Relaxed surfaces of Mn3N (Pmma)

Miller indices refer to the conventional cell with roughly a = 4.1 Å, b = 3.9 Å, c = 12.0 Å. A slab's termination, or an adsorbate's site, needn't be the most stable one. Unless it was free, the lattice is the bulk crystal's, which may come from another functional.

A (001) slab with C added as an adsorbate (1 C, 48 Mn and 16 N atoms, net moment 0.6 μB), relaxed in r2SCAN with the first 28 atoms held:
65
Lattice="0 8.1592 0 -7.8118 -4.0796 0 0 0 24.4532" pbc="T T F"
Mn -3.906 -1.02 5.929
N -3.906 1.02 5.873
N 0 1.02 5.873
Mn -3.906 3.06 5.929
Mn 0 3.06 5.929
N -3.906 5.1 5.873
N 0 5.1 5.873
Mn 0 7.139 5.929
Mn -5.859 -3.06 5.953
Mn -5.859 1.02 5.953
Mn -1.953 1.02 5.953
Mn -1.953 5.1 5.953
Mn -3.906 1.02 7.929
Mn 0 1.02 7.929
Mn -3.906 5.1 7.929
Mn 0 5.1 7.929
Mn -5.859 -1.02 7.985
Mn -1.953 -1.02 7.985
Mn -5.859 3.06 7.985
Mn -1.953 3.06 7.985
Mn -5.859 -3.06 9.845
Mn -5.859 1.02 9.845
Mn -1.953 1.02 9.845
Mn -1.953 5.1 9.845
Mn -3.906 -1.02 9.87
Mn -3.906 3.06 9.87
Mn 0 3.06 9.87
Mn 0 7.139 9.87
Mn -7.783 -3.06 11.9
N -7.811 -1.021 11.94
Mn -5.859 -1.028 11.875
N -3.907 -1.021 11.94
Mn -1.953 -1.02 11.865
Mn -7.8 1.02 11.875
Mn -3.918 1.02 11.875
N -7.811 3.061 11.94
Mn -5.859 3.068 11.875
N -3.907 3.061 11.94
Mn -1.953 3.06 11.865
Mn -3.935 5.1 11.9
Mn -7.807 -1.016 14.025
Mn -3.911 -1.016 14.025
N -7.81 1.02 13.975
Mn -5.859 1.02 13.998
N -3.908 1.02 13.975
Mn -1.96 1.02 13.983
N -0.014 1.02 13.976
Mn -7.807 3.056 14.025
Mn -3.911 3.056 14.025
N -3.892 5.1 13.976
Mn -1.946 5.1 13.983
Mn -5.859 -3.06 14.084
N -3.887 -0.983 16.048
N -3.887 3.023 16.048
N -0.019 3.097 16.048
N -0.019 7.102 16.048
Mn -1.953 -1.02 16.115
Mn -7.75 1.02 16.131
Mn -3.968 1.02 16.131
Mn -1.953 3.06 16.115
C -5.859 -3.06 16.226
Mn -5.859 -1.079 16.193
Mn -0.01 1.02 16.15
Mn -5.859 3.119 16.193
Mn -3.896 5.1 16.15

A (001) slab with C added as an adsorbate (1 C, 48 Mn and 16 N atoms, net moment 1.4 μB), relaxed in r2SCAN with the first 36 atoms held:
65
Lattice="0 8.1592 0 -7.8118 -4.0796 0 0 0 24.4532" pbc="T T F"
Mn -5.859 -1.02 5.824
Mn -1.953 -1.02 5.824
Mn -3.906 1.02 5.813
Mn 0 1.02 5.813
Mn -5.859 3.06 5.824
Mn -1.953 3.06 5.824
Mn -3.906 5.1 5.813
Mn 0 5.1 5.813
N -3.906 -1.02 5.88
N -3.906 3.06 5.88
N 0 3.06 5.88
N 0 7.139 5.88
Mn -3.906 -1.02 7.923
Mn -3.906 3.06 7.923
Mn 0 3.06 7.923
Mn 0 7.139 7.923
Mn -5.859 -3.06 7.989
Mn -5.859 1.02 7.989
N -3.906 1.02 7.973
Mn -1.953 1.02 7.989
N 0 1.02 7.973
N -3.906 5.1 7.973
Mn -1.953 5.1 7.989
N 0 5.1 7.973
N -3.906 -1.02 10.029
N -3.906 3.06 10.029
N 0 3.06 10.029
N 0 7.139 10.029
Mn -5.859 -1.02 10.083
Mn -1.953 -1.02 10.083
Mn -3.906 1.02 10.08
Mn 0 1.02 10.08
Mn -5.859 3.06 10.083
Mn -1.953 3.06 10.083
Mn -3.906 5.1 10.08
Mn 0 5.1 10.08
Mn -5.859 -3.06 12.109
Mn -7.81 -1.02 12.095
Mn -3.901 -1.02 12.099
Mn -5.859 1.02 12.109
Mn -1.953 1.022 12.111
Mn -3.908 3.06 12.095
Mn -1.953 5.097 12.111
Mn -0.005 7.139 12.099
Mn -5.837 -1.02 13.985
Mn -1.953 -1.02 13.984
Mn -3.906 1.031 14.036
Mn 0 1.031 14.036
Mn -5.88 3.06 13.985
Mn -1.953 3.06 14.006
Mn -3.906 5.089 14.036
Mn 0 5.089 14.036
Mn -5.859 -3.06 16.015
C -1.953 -1.02 16.042
Mn -5.859 1.02 16.015
N -7.79 -3.009 16.07
Mn -3.929 -1.02 16.093
N -7.79 0.969 16.07
Mn -1.953 0.95 16.056
N -3.928 1.07 16.07
Mn -7.788 3.06 16.093
Mn -3.861 3.06 16.055
Mn -0.045 3.06 16.055
N -3.928 5.049 16.07
Mn -1.953 5.169 16.056

A (001) slab with O added as an adsorbate (48 Mn, 16 N and 1 O atoms, net moment 1 μB), relaxed in r2SCAN with the first 28 atoms held:
65
Lattice="0 8.1592 0 -7.8118 -4.0796 0 0 0 24.4532" pbc="T T F"
Mn -3.906 -1.02 5.929
N -3.906 1.02 5.873
N 0 1.02 5.873
Mn -3.906 3.06 5.929
Mn 0 3.06 5.929
N -3.906 5.1 5.873
N 0 5.1 5.873
Mn 0 7.139 5.929
Mn -5.859 -3.06 5.953
Mn -5.859 1.02 5.953
Mn -1.953 1.02 5.953
Mn -1.953 5.1 5.953
Mn -3.906 1.02 7.929
Mn 0 1.02 7.929
Mn -3.906 5.1 7.929
Mn 0 5.1 7.929
Mn -5.859 -1.02 7.985
Mn -1.953 -1.02 7.985
Mn -5.859 3.06 7.985
Mn -1.953 3.06 7.985
Mn -5.859 -3.06 9.845
Mn -5.859 1.02 9.845
Mn -1.953 1.02 9.845
Mn -1.953 5.1 9.845
Mn -3.906 -1.02 9.87
Mn -3.906 3.06 9.87
Mn 0 3.06 9.87
Mn 0 7.139 9.87
Mn -7.796 -3.061 11.887
N -7.81 -1.019 11.945
Mn -5.859 -1.021 11.872
N -3.907 -1.022 11.945
Mn -7.801 1.019 11.88
Mn -3.921 1.019 11.887
N -7.81 3.058 11.945
Mn -5.859 3.059 11.872
N -3.907 3.06 11.945
Mn -1.953 3.061 11.854
Mn -3.916 5.099 11.88
Mn -1.953 7.136 11.854
Mn -1.952 1.018 13.914
Mn -7.804 -1.021 14.041
Mn -3.913 -1.022 14.042
Mn -5.857 1.018 14
N -3.903 1.018 14.005
N -0.002 1.018 14.005
Mn -7.804 3.057 14.042
Mn -3.913 3.059 14.041
Mn -5.86 5.098 14
N -3.902 5.098 13.986
Mn -1.953 5.098 13.97
N -0.003 5.098 13.986
N -3.929 -1.066 16.077
N -7.788 -0.979 16.077
N -7.788 3.013 16.078
N -3.929 3.101 16.077
Mn -3.875 5.097 16.139
Mn -0.031 5.097 16.139
Mn -7.765 -3.062 16.211
Mn -5.858 -1.022 16.151
Mn -1.953 -0.996 16.235
Mn -3.952 1.018 16.211
Mn -1.953 3.031 16.235
Mn -5.858 3.058 16.151
O -1.953 1.017 16.541

A (001) slab (48 Mn and 16 N atoms, net moment 1.7 μB), relaxed in r2SCAN with the first 28 atoms held:
64
Lattice="0 8.1592 0 -7.8118 -4.0796 0 0 0 24.4532" pbc="T T F"
Mn -3.906 -1.02 5.929
N -3.906 1.02 5.873
N 0 1.02 5.873
Mn -3.906 3.06 5.929
Mn 0 3.06 5.929
N -3.906 5.1 5.873
N 0 5.1 5.873
Mn 0 7.139 5.929
Mn -5.859 -3.06 5.953
Mn -5.859 1.02 5.953
Mn -1.953 1.02 5.953
Mn -1.953 5.1 5.953
Mn -3.906 1.02 7.929
Mn 0 1.02 7.929
Mn -3.906 5.1 7.929
Mn 0 5.1 7.929
Mn -5.859 -1.02 7.985
Mn -1.953 -1.02 7.985
Mn -5.859 3.06 7.985
Mn -1.953 3.06 7.985
Mn -5.859 -3.06 9.845
Mn -5.859 1.02 9.845
Mn -1.953 1.02 9.845
Mn -1.953 5.1 9.845
Mn -3.906 -1.02 9.87
Mn -3.906 3.06 9.87
Mn 0 3.06 9.87
Mn 0 7.139 9.87
Mn -7.811 -3.06 11.88
Mn -5.859 -1.021 11.867
N -3.906 -1.02 11.945
Mn -1.953 -1.02 11.866
Mn -3.903 1.02 11.878
Mn -5.859 3.061 11.867
N -3.906 3.06 11.945
Mn -1.953 3.06 11.866
N 0 3.06 11.945
Mn -3.907 5.1 11.88
Mn -0.003 5.1 11.878
N 0 7.139 11.945
Mn -5.859 -3.06 13.974
Mn -3.906 -1.02 14.04
Mn -5.859 1.02 13.963
N -3.906 1.02 13.991
Mn -1.954 1.02 13.972
N 0 1.02 13.991
Mn -3.906 3.06 14.04
Mn 0.001 3.06 14.04
N -3.906 5.1 13.991
Mn -1.952 5.1 13.972
N 0.001 5.1 13.991
Mn 0.001 7.139 14.04
Mn -7.805 -3.06 16.148
Mn -5.859 -1.019 16.145
N -3.906 -1.022 16.081
Mn -1.953 -1.02 16.14
Mn -3.907 1.02 16.145
Mn -5.859 3.058 16.145
N -3.906 3.062 16.081
Mn -1.953 3.06 16.14
N 0 3.058 16.081
Mn -3.912 5.1 16.148
Mn 0.001 5.1 16.145
N 0 7.141 16.081
